Relaxed surfaces of Ta3W4 (I4/mmm)

Miller indices refer to the conventional cell with roughly a = 3.2 Å, c = 22.7 Å. A slab's termination, or an adsorbate's site, needn't be the most stable one. Unless it was free, the lattice is the bulk crystal's, which may come from another functional.

A (110) slab with H added as an adsorbate (HTa24W32), relaxed in RPBE with the first 28 atoms held:
57
Lattice="9.1787 0 0 -2.2947 11.3895 0 0 0 21.784" pbc="T T F"
Ta 0 0 6.25
Ta 4.589 0 6.25
W 2.295 1.645 6.242
W 6.884 1.645 6.242
Ta 0 3.25 6.239
Ta 4.589 3.25 6.239
Ta 2.295 8.14 6.239
Ta 6.884 8.14 6.239
W 0 9.744 6.242
W 4.589 9.744 6.242
W 2.295 4.957 6.304
W 6.884 4.957 6.304
W 0 6.432 6.304
W 4.589 6.432 6.304
Ta 2.295 0 8.478
Ta 6.884 0 8.478
W 0 1.638 8.485
W 4.589 1.638 8.485
Ta 2.295 3.249 8.483
Ta 6.884 3.249 8.483
W 0 4.919 8.493
W 4.589 4.919 8.493
W 2.295 6.47 8.493
W 6.884 6.47 8.493
Ta 0 8.141 8.483
Ta 4.589 8.141 8.483
W 2.295 9.752 8.485
W 6.884 9.752 8.485
Ta 4.592 0.004 10.809
Ta 9.176 0 10.809
W 2.298 1.637 10.801
W 6.884 1.639 10.801
Ta 0.003 3.249 10.803
Ta 4.59 3.25 10.801
W 2.298 4.917 10.793
W 6.886 4.922 10.792
W 0.005 6.471 10.792
W 4.589 6.47 10.792
Ta 2.297 8.139 10.804
Ta 6.882 8.143 10.803
W 0.004 9.752 10.814
W 4.585 9.753 10.803
Ta 6.886 0.006 13.041
W -0.01 1.641 13.04
W 4.591 1.656 13.044
Ta 2.294 3.238 13.05
Ta 6.891 3.265 13.045
W 4.594 4.95 12.982
W 0.013 4.969 12.979
W 2.3 6.43 12.985
W 6.876 6.437 12.98
W 2.331 9.743 13.04
W 6.866 9.745 13.034
Ta 2.315 0.009 13.055
Ta 0.018 8.134 13.066
Ta 4.589 8.134 13.057
H -0.742 9.754 14.133

A (110) slab with H added as an adsorbate (HTa24W32), relaxed in RPBE with the first 28 atoms held:
57
Lattice="9.1787 0 0 -2.2947 11.3895 0 0 0 21.784" pbc="T T F"
Ta 0 0 6.25
Ta 4.589 0 6.25
W 2.295 1.645 6.242
W 6.884 1.645 6.242
Ta 0 3.25 6.239
Ta 4.589 3.25 6.239
Ta 2.295 8.14 6.239
Ta 6.884 8.14 6.239
W 0 9.744 6.242
W 4.589 9.744 6.242
W 2.295 4.957 6.304
W 6.884 4.957 6.304
W 0 6.432 6.304
W 4.589 6.432 6.304
Ta 2.295 0 8.478
Ta 6.884 0 8.478
W 0 1.638 8.485
W 4.589 1.638 8.485
Ta 2.295 3.249 8.483
Ta 6.884 3.249 8.483
W 0 4.919 8.493
W 4.589 4.919 8.493
W 2.295 6.47 8.493
W 6.884 6.47 8.493
Ta 0 8.141 8.483
Ta 4.589 8.141 8.483
W 2.295 9.752 8.485
W 6.884 9.752 8.485
Ta 0.002 0.002 10.807
W 2.299 1.638 10.804
W 6.883 1.637 10.801
Ta -0.005 3.249 10.805
Ta 4.592 3.246 10.803
W 2.297 4.919 10.804
W 6.879 4.92 10.793
W -0.003 6.468 10.795
W 4.592 6.474 10.794
Ta 2.3 8.138 10.8
Ta 6.884 8.142 10.801
W 0.003 9.751 10.801
W 4.591 9.752 10.8
Ta 2.297 11.386 10.807
W -0.01 1.638 13.04
W 4.591 1.643 13.045
W 4.621 4.949 12.981
W -0.028 4.957 12.983
W 2.325 6.435 13.003
W 6.885 6.438 12.99
Ta -0.007 8.133 13.046
W 2.3 9.725 13.043
W 6.888 9.753 13.039
Ta 0.011 11.388 13.033
Ta 4.588 11.383 13.035
Ta 2.307 3.234 13.065
Ta 6.888 3.25 13.057
Ta 4.59 8.138 13.052
H 1.538 4.95 14.093

A (110) slab with H added as an adsorbate (HTa24W32), relaxed in RPBE with the first 28 atoms held:
57
Lattice="9.1787 0 0 -2.2947 11.3895 0 0 0 21.784" pbc="T T F"
Ta 0 0 6.25
Ta 4.589 0 6.25
W 2.295 1.645 6.242
W 6.884 1.645 6.242
Ta 0 3.25 6.239
Ta 4.589 3.25 6.239
Ta 2.295 8.14 6.239
Ta 6.884 8.14 6.239
W 0 9.744 6.242
W 4.589 9.744 6.242
W 2.295 4.957 6.304
W 6.884 4.957 6.304
W 0 6.432 6.304
W 4.589 6.432 6.304
Ta 2.295 0 8.478
Ta 6.884 0 8.478
W 0 1.638 8.485
W 4.589 1.638 8.485
Ta 2.295 3.249 8.483
Ta 6.884 3.249 8.483
W 0 4.919 8.493
W 4.589 4.919 8.493
W 2.295 6.47 8.493
W 6.884 6.47 8.493
Ta 0 8.141 8.483
Ta 4.589 8.141 8.483
W 2.295 9.752 8.485
W 6.884 9.752 8.485
Ta 4.595 -0.001 10.806
Ta 9.175 0.001 10.813
W 2.297 1.636 10.805
W 6.883 1.64 10.806
Ta -0.002 3.25 10.801
Ta 4.588 3.249 10.803
W 2.291 4.918 10.792
W 6.884 4.922 10.792
W -0.004 6.47 10.791
W 4.588 6.469 10.792
Ta 2.292 8.138 10.803
Ta 6.884 8.141 10.801
W 4.589 9.748 10.807
W 0.003 9.755 10.804
Ta 2.33 -0.001 13.033
Ta 6.848 0.002 13.034
W -0.011 4.951 12.984
W 4.592 4.959 12.981
W 2.285 6.423 12.982
W 6.882 6.447 12.985
W -0.007 1.651 13.069
W 4.593 1.653 13.053
Ta 2.298 3.251 13.052
Ta 6.882 3.258 13.053
Ta 0.007 8.139 13.051
Ta 4.585 8.132 13.053
W 2.294 9.737 13.053
W 6.876 9.739 13.069
H -1.739 11.388 14.067

A (110) slab with OH added as an adsorbate (HOTa24W32), relaxed in RPBE with the first 28 atoms held:
58
Lattice="9.1787 0 0 -2.2947 11.3895 0 0 0 21.784" pbc="T T F"
Ta 0 0 6.25
Ta 4.589 0 6.25
W 2.295 1.645 6.242
W 6.884 1.645 6.242
Ta 0 3.25 6.239
Ta 4.589 3.25 6.239
Ta 2.295 8.14 6.239
Ta 6.884 8.14 6.239
W 0 9.744 6.242
W 4.589 9.744 6.242
W 2.295 4.957 6.304
W 6.884 4.957 6.304
W 0 6.432 6.304
W 4.589 6.432 6.304
Ta 2.295 0 8.478
Ta 6.884 0 8.478
W 0 1.638 8.485
W 4.589 1.638 8.485
Ta 2.295 3.249 8.483
Ta 6.884 3.249 8.483
W 0 4.919 8.493
W 4.589 4.919 8.493
W 2.295 6.47 8.493
W 6.884 6.47 8.493
Ta 0 8.141 8.483
Ta 4.589 8.141 8.483
W 2.295 9.752 8.485
W 6.884 9.752 8.485
Ta 0.001 0.003 10.809
Ta 4.59 0.003 10.812
W 2.288 1.644 10.796
W 6.884 1.638 10.799
Ta 4.588 3.247 10.8
Ta -0.004 3.252 10.802
W 2.293 4.921 10.793
W 6.882 4.92 10.789
W -0.007 6.47 10.788
W 4.589 6.467 10.792
Ta 2.298 8.14 10.806
Ta 6.884 8.139 10.803
W 0.002 9.751 10.836
W 4.594 9.752 10.797
Ta 6.876 -0.001 13.037
W 0.003 1.643 13.05
W 4.601 1.656 13.029
Ta 2.282 3.249 13.042
W 4.588 4.941 12.986
W -0.015 4.972 12.98
W 2.3 6.426 12.975
W 6.883 6.436 12.988
W 2.364 9.749 13.043
W 6.814 9.739 13.028
Ta 2.269 0.049 13.072
Ta 6.882 3.263 13.05
Ta -0.014 8.101 13.084
Ta 4.58 8.134 13.051
O 0.648 9.752 14.447
H 0.75 9.756 15.413

A (107) slab with H added as an adsorbate (HTa24W32), relaxed in RPBE with the first 28 atoms held:
57
Lattice="6.4903 0 0 -1.6226 16.0849 0 0 0 21.863" pbc="T T F"
Ta 0 0.023 6.262
Ta 3.245 0.023 6.262
W 0 4.537 6.315
W 3.245 4.537 6.315
Ta 1.623 6.892 6.273
Ta 4.868 6.892 6.273
W 0 9.209 6.283
W 3.245 9.209 6.283
Ta 1.623 11.514 6.257
Ta 4.868 11.514 6.257
W 0 13.824 6.287
W 3.245 13.824 6.287
W 1.623 2.366 6.37
W 4.868 2.366 6.37
W 1.623 0.049 8.549
W 4.868 0.049 8.549
W 0 2.278 8.524
W 3.245 2.278 8.524
W 0 6.91 8.514
W 3.245 6.91 8.514
Ta 1.623 9.21 8.511
Ta 4.868 9.21 8.511
W 0 11.518 8.511
W 3.245 11.518 8.511
Ta 1.623 13.817 8.505
Ta 4.868 13.817 8.505
Ta 1.623 4.617 8.554
Ta 4.868 4.617 8.554
W 0 4.618 10.849
W 3.245 4.617 10.849
Ta 1.622 6.921 10.846
Ta 4.869 6.921 10.846
W 0 9.217 10.841
W 3.246 9.218 10.84
Ta 1.622 11.507 10.805
Ta 4.867 11.508 10.805
W 0.002 13.845 10.841
W 3.243 13.845 10.84
W 1.622 16.072 10.813
W 4.868 16.075 10.827
Ta 1.623 2.317 10.86
Ta 4.869 2.317 10.859
W -0.001 11.576 13.044
W 3.245 11.572 13.046
W 1.624 13.746 12.99
W 4.868 13.727 12.983
Ta 1.64 0.002 13.112
Ta 4.85 0.006 13.112
W 0 2.325 13.059
W 3.246 2.33 13.063
Ta 1.618 4.632 13.102
Ta 4.871 4.631 13.098
W 0.002 6.928 13.076
W 3.244 6.934 13.074
Ta 1.625 9.229 13.082
Ta 4.866 9.227 13.085
H -0.001 0.761 14.165

A (107) slab with H added as an adsorbate (HTa24W32), relaxed in RPBE with the first 28 atoms held:
57
Lattice="6.4903 0 0 -1.6226 16.0849 0 0 0 21.863" pbc="T T F"
Ta 0 0.023 6.262
Ta 3.245 0.023 6.262
W 0 4.537 6.315
W 3.245 4.537 6.315
Ta 1.623 6.892 6.273
Ta 4.868 6.892 6.273
W 0 9.209 6.283
W 3.245 9.209 6.283
Ta 1.623 11.514 6.257
Ta 4.868 11.514 6.257
W 0 13.824 6.287
W 3.245 13.824 6.287
W 1.623 2.366 6.37
W 4.868 2.366 6.37
W 1.623 0.049 8.549
W 4.868 0.049 8.549
W 0 2.278 8.524
W 3.245 2.278 8.524
W 0 6.91 8.514
W 3.245 6.91 8.514
Ta 1.623 9.21 8.511
Ta 4.868 9.21 8.511
W 0 11.518 8.511
W 3.245 11.518 8.511
Ta 1.623 13.817 8.505
Ta 4.868 13.817 8.505
Ta 1.623 4.617 8.554
Ta 4.868 4.617 8.554
Ta 4.868 6.923 10.845
W 3.246 9.221 10.85
Ta 1.622 11.514 10.806
Ta 4.867 11.515 10.806
W 0.001 13.851 10.834
W 3.244 13.85 10.833
W -1.622 16.078 10.81
W 1.621 16.078 10.809
Ta 1.623 2.308 10.854
Ta 4.869 2.31 10.855
W 0.001 4.608 10.853
W 3.245 4.608 10.853
Ta 1.623 6.923 10.861
W 0 9.221 10.85
W -0.003 11.608 13.045
W 3.247 11.612 13.046
W 1.626 13.763 12.991
W 4.867 13.764 12.987
Ta 1.62 0.02 13.095
Ta 4.868 0.017 13.092
W 0.001 2.291 13.073
W 3.246 2.29 13.07
Ta 1.623 4.588 13.09
Ta 4.867 4.588 13.102
W -0.029 6.939 13.102
W 3.273 6.935 13.102
Ta 1.623 9.271 13.08
Ta 4.868 9.252 13.091
H 1.623 6.371 14.088

A (107) slab with OH added as an adsorbate (HOTa24W32), relaxed in RPBE with the first 28 atoms held:
58
Lattice="6.4903 0 0 -1.6226 16.0849 0 0 0 21.863" pbc="T T F"
Ta 0 0.023 6.262
Ta 3.245 0.023 6.262
W 0 4.537 6.315
W 3.245 4.537 6.315
Ta 1.623 6.892 6.273
Ta 4.868 6.892 6.273
W 0 9.209 6.283
W 3.245 9.209 6.283
Ta 1.623 11.514 6.257
Ta 4.868 11.514 6.257
W 0 13.824 6.287
W 3.245 13.824 6.287
W 1.623 2.366 6.37
W 4.868 2.366 6.37
W 1.623 0.049 8.549
W 4.868 0.049 8.549
W 0 2.278 8.524
W 3.245 2.278 8.524
W 0 6.91 8.514
W 3.245 6.91 8.514
Ta 1.623 9.21 8.511
Ta 4.868 9.21 8.511
W 0 11.518 8.511
W 3.245 11.518 8.511
Ta 1.623 13.817 8.505
Ta 4.868 13.817 8.505
Ta 1.623 4.617 8.554
Ta 4.868 4.617 8.554
Ta 1.622 2.309 10.849
Ta 4.869 2.31 10.848
W 0 4.604 10.845
W 3.245 4.604 10.847
W 3.245 9.21 10.835
Ta 1.621 11.512 10.815
Ta 4.867 11.512 10.815
W -0.001 13.858 10.828
W 3.246 13.853 10.831
W 1.623 16.082 10.809
W 4.866 16.08 10.808
Ta 1.623 6.915 10.852
Ta 4.867 6.913 10.852
W 0 9.217 10.88
W 3.244 11.618 13.025
W 1.614 13.768 12.984
W 4.876 13.769 12.985
Ta 1.626 0.026 13.089
Ta 4.863 0.038 13.097
W -0.001 2.292 13.07
W 3.247 2.3 13.07
Ta 1.622 4.585 13.101
Ta 4.867 4.582 13.099
W -0.001 6.826 13.059
W 3.244 6.928 13.08
Ta 1.672 9.21 13.116
Ta 4.819 9.209 13.116
W -0.001 11.668 13.064
O -0.002 9.942 14.454
H 0 10.062 15.418

A (107) slab with OH added as an adsorbate (HOTa24W32), relaxed in RPBE with the first 28 atoms held:
58
Lattice="6.4903 0 0 -1.6226 16.0849 0 0 0 21.863" pbc="T T F"
Ta 0 0.023 6.262
Ta 3.245 0.023 6.262
W 0 4.537 6.315
W 3.245 4.537 6.315
Ta 1.623 6.892 6.273
Ta 4.868 6.892 6.273
W 0 9.209 6.283
W 3.245 9.209 6.283
Ta 1.623 11.514 6.257
Ta 4.868 11.514 6.257
W 0 13.824 6.287
W 3.245 13.824 6.287
W 1.623 2.366 6.37
W 4.868 2.366 6.37
W 1.623 0.049 8.549
W 4.868 0.049 8.549
W 0 2.278 8.524
W 3.245 2.278 8.524
W 0 6.91 8.514
W 3.245 6.91 8.514
Ta 1.623 9.21 8.511
Ta 4.868 9.21 8.511
W 0 11.518 8.511
W 3.245 11.518 8.511
Ta 1.623 13.817 8.505
Ta 4.868 13.817 8.505
Ta 1.623 4.617 8.554
Ta 4.868 4.617 8.554
Ta 4.868 6.908 10.829
W 0.002 9.22 10.849
W 3.244 9.22 10.849
Ta 1.622 11.516 10.801
Ta 4.868 11.516 10.799
W -0.001 13.852 10.833
W 3.247 13.852 10.833
W 1.623 16.077 10.808
W 4.867 16.078 10.808
Ta 1.624 2.308 10.851
Ta 4.868 2.312 10.855
W 0.001 4.608 10.856
W 3.243 4.61 10.856
Ta 1.622 6.916 10.88
Ta 4.867 9.256 13.049
W 0.005 11.609 13.042
W 3.24 11.608 13.041
W 1.626 13.765 12.982
W 4.868 13.769 12.992
Ta 1.622 0.021 13.09
Ta 4.868 0.019 13.097
W -0.002 2.279 13.075
W 3.247 2.284 13.076
Ta 1.62 4.52 13.102
Ta 4.868 4.609 13.111
W -0.07 6.899 13.121
W 3.316 6.899 13.121
Ta 1.624 9.307 13.106
O 1.622 7.541 14.454
H 1.623 7.495 15.425
